Relaxed structures from a DFT study of one Mn atom on free-standing graphene with a four-atom hole (one C and its three neighbours)

They can include metastable forms and reference structures, such as a clean host or a free molecule. Learned potentials proposed many of the starting structures, and made any amorphous part.

A slab (C68Mn, net moment 4 μB), relaxed in r2SCAN+rVV10:
69
Lattice="14.7285 0 0 -7.3642 12.7552 0 0 0 14" pbc="T T F"
C 7.361 10.317 6.031
C 7.363 0.001 6.116
C 2.083 1.219 6.094
C 12.635 1.221 6.096
C 4.8 1.392 6.11
C 7.362 1.416 6.113
C 9.923 1.393 6.111
C 3.492 2.024 6.102
C 11.231 2.025 6.104
C -0.876 2.089 6.096
C 0.87 2.087 6.095
C 6.086 2.112 6.109
C 8.637 2.113 6.11
C -1.165 3.501 6.099
C 1.161 3.503 6.098
C 3.601 3.467 6.101
C 6.113 3.534 6.104
C 8.61 3.534 6.105
C 11.122 3.469 6.102
C -2.407 4.209 6.1
C 2.403 4.207 6.098
C 4.869 4.223 6.102
C 9.855 4.225 6.103
C 0 4.288 6.097
C 7.362 4.256 6.101
C -2.446 5.65 6.1
C -0.001 5.68 6.097
C 2.442 5.651 6.1
C 4.902 5.672 6.1
C 7.362 5.695 6.094
C 9.822 5.673 6.101
C -3.68 6.382 6.102
C -1.232 6.381 6.1
C 1.23 6.381 6.099
C 3.677 6.382 6.102
C 6.142 6.429 6.094
C 8.582 6.431 6.094
C -3.693 7.815 6.11
C -1.23 7.794 6.104
C 1.228 7.795 6.105
C 3.69 7.815 6.11
C 6.16 7.899 6.09
C 8.564 7.898 6.09
C -2.456 8.503 6.112
C 0 8.506 6.105
C 2.453 8.503 6.113
C -4.924 8.573 6.113
C 4.921 8.572 6.113
C 7.363 8.713 6.071
C -2.444 9.915 6.118
C 0 9.924 6.111
C 2.442 9.917 6.12
C -4.906 9.997 6.133
C 4.903 9.996 6.135
C -3.655 10.614 6.125
C -1.227 10.634 6.115
C 1.224 10.635 6.116
C 3.653 10.615 6.128
C -5.994 10.977 6.121
C 5.995 10.97 6.121
C -3.758 12.012 6.118
C 3.754 12.016 6.12
C -1.254 12.051 6.118
C 1.249 12.051 6.119
C -5.131 12.47 6.093
C 5.121 12.481 6.095
C -2.523 12.74 6.118
C 2.519 12.741 6.12
Mn 7.376 11.657 7.969

A slab (C68Mn, net moment 1 μB), relaxed in r2SCAN+rVV10:
69
Lattice="14.7285 0 0 -7.3642 12.7552 0 0 0 14" pbc="T T F"
C 2.409 0.045 0.024
C 4.872 0.024 0.026
C 7.367 0.008 0.026
C 12.598 1.225 0.023
C 2.307 1.442 0.022
C 4.858 1.438 0.026
C 7.382 1.423 0.029
C 9.922 1.385 0.027
C 11.215 2.026 0.025
C -0.938 2.101 0.019
C 6.125 2.131 0.028
C 8.648 2.108 0.029
C 1.007 2.173 0.018
C 3.602 2.15 0.023
C -1.161 3.512 0.014
C 6.134 3.547 0.026
C 8.623 3.524 0.028
C 11.124 3.467 0.023
C 1.177 3.563 0.011
C 3.651 3.559 0.018
C -2.409 4.212 0.016
C 7.376 4.245 0.027
C 9.862 4.211 0.026
C -0.009 4.312 0.008
C 2.425 4.262 0.011
C 4.896 4.258 0.02
C -2.453 5.652 0.013
C -0.022 5.705 0.005
C 2.43 5.682 0.007
C 4.896 5.677 0.017
C 7.358 5.67 0.025
C 9.821 5.651 0.023
C -1.254 6.399 0.008
C 1.206 6.402 0.005
C 3.663 6.388 0.011
C 6.124 6.387 0.02
C 8.58 6.387 0.024
C 11.039 6.37 0.018
C -3.716 7.802 0.017
C -1.267 7.817 0.009
C 1.195 7.811 0.008
C 3.657 7.809 0.011
C 6.106 7.816 0.019
C 8.546 7.831 0.022
C -2.497 8.524 0.014
C -0.038 8.523 0.01
C 2.421 8.507 0.009
C 4.884 8.525 0.015
C 9.778 8.525 0.021
C 7.301 8.565 0.022
C -2.506 9.949 0.018
C -0.04 9.941 0.014
C 2.409 9.918 0.014
C -4.973 9.953 0.022
C 4.864 9.954 0.016
C 7.265 10.043 0.021
C 1.193 10.638 0.016
C 3.621 10.604 0.017
C -3.734 10.658 0.022
C -1.267 10.654 0.018
C 8.528 10.65 0.022
C 5.978 10.805 0.02
C 3.739 12.001 0.022
C -3.74 12.084 0.024
C -1.25 12.071 0.024
C 1.242 12.051 0.022
Mn -6.809 12.44 0.022
C 5.077 12.506 0.023
C 2.51 12.733 0.024

A slab (C68Mn, net moment 1 μB), relaxed in r2SCAN+rVV10:
69
Lattice="14.7285 0 0 -7.3642 12.7552 0 0 0 14" pbc="T T F"
C 7.348 0.002 6.999
C 9.843 0.017 6.996
C 12.306 0.038 6.992
C 2.119 1.219 6.996
C 4.794 1.379 6.999
C 7.334 1.416 7.002
C 9.858 1.431 7.002
C 12.408 1.435 6.998
C 3.499 2.019 6.997
C 0.927 2.095 6.993
C 6.067 2.102 7.002
C 8.591 2.125 7.005
C 11.113 2.143 7.003
C -1.021 2.166 6.998
C 1.148 3.506 6.991
C 3.591 3.461 6.995
C 6.093 3.518 7.003
C 8.582 3.542 7.009
C -1.19 3.557 6.999
C 11.065 3.552 7.008
C 2.396 4.206 6.991
C 4.853 4.205 6.999
C 7.339 4.239 7.008
C -2.439 4.255 7.005
C -0.004 4.305 6.993
C 9.819 4.252 7.011
C 2.44 5.646 6.99
C 4.894 5.645 6.999
C -2.443 5.676 7.005
C 0.009 5.698 6.993
C 7.357 5.664 7.008
C 9.821 5.671 7.013
C -3.677 6.382 7.011
C -1.219 6.396 6.999
C 1.241 6.393 6.989
C 3.676 6.364 6.994
C 6.136 6.381 7.003
C 8.591 6.381 7.011
C -3.67 7.803 7.01
C -1.208 7.805 6.999
C 1.253 7.811 6.989
C 3.703 7.795 6.991
C 6.17 7.826 7
C 8.609 7.81 7.009
C -4.898 8.519 7.01
C -2.434 8.501 7.005
C 0.025 8.517 6.993
C 2.484 8.518 6.987
C 4.937 8.519 6.993
C 7.414 8.56 7.003
C -4.876 9.949 7.007
C -2.422 9.913 7.004
C 0.027 9.934 6.994
C 2.493 9.943 6.988
C 4.96 9.948 6.989
C 7.45 10.037 6.999
C -3.635 10.598 7.005
C -1.206 10.632 6.999
C 1.254 10.647 6.991
C 6.188 10.645 6.991
C 3.72 10.652 6.987
C -5.991 10.801 7.002
C -3.752 11.994 7.001
C -1.255 12.045 6.999
C 1.237 12.065 6.995
C 3.727 12.078 6.991
Mn 6.796 12.434 6.992
C -5.091 12.499 6.998
C -2.524 12.726 7

A slab (C68Mn, net moment 3 μB), relaxed in r2SCAN+rVV10:
69
Lattice="14.7285 0 0 -7.3642 12.7552 0 0 0 14" pbc="T T F"
C 2.276 0 7.017
C 4.823 0.008 7.019
C 7.367 0.006 7.02
C 9.912 0.007 7.018
C 2.211 1.407 7.006
C 4.812 1.415 7.011
C 7.366 1.414 7.013
C 9.919 1.416 7.009
C 12.514 1.411 7.005
C 3.543 2.114 7.003
C 6.095 2.104 7.008
C 8.636 2.104 7.007
C 11.186 2.116 7.001
C -0.963 2.209 6.995
C 0.963 2.208 6.996
C 3.62 3.525 6.994
C 6.114 3.512 6.998
C 8.616 3.512 6.997
C 11.108 3.527 6.991
C -1.167 3.59 6.984
C 1.167 3.589 6.985
C 4.875 4.215 6.994
C 7.365 4.205 6.996
C 9.853 4.217 6.992
C -2.418 4.266 6.984
C 2.418 4.264 6.986
C 0 4.368 6.978
C 4.889 5.628 6.992
C 7.365 5.615 6.994
C 9.84 5.63 6.991
C -2.44 5.687 6.983
C 2.439 5.685 6.986
C 0 5.75 6.979
C 6.125 6.314 6.996
C 8.603 6.315 6.995
C -3.676 6.374 6.99
C -1.235 6.436 6.983
C 1.235 6.435 6.985
C 3.675 6.37 6.992
C 6.129 7.722 7.003
C 8.6 7.724 7.002
C -3.69 7.796 6.999
C -1.239 7.846 6.995
C 1.238 7.845 6.996
C 3.688 7.791 7
C 7.366 8.381 7.007
C -2.477 8.536 7.003
C 2.475 8.535 7.004
C 4.923 8.473 7.007
C 9.802 8.481 7.007
C 0 8.551 7.001
C 7.366 9.783 7.016
C -4.959 9.913 7.017
C 4.949 9.903 7.016
C -2.496 9.958 7.015
C 0 9.965 7.014
C 2.495 9.957 7.015
C 6.192 10.524 7.02
C 8.528 10.55 7.021
C -3.74 10.647 7.019
C 3.739 10.646 7.019
C -1.25 10.661 7.018
C 1.25 10.661 7.018
C -3.819 12.076 7.021
C -1.266 12.072 7.022
C 1.271 12.072 7.021
C 3.827 12.076 7.019
Mn 7.241 12.201 7.02
C 5.106 12.753 7.016
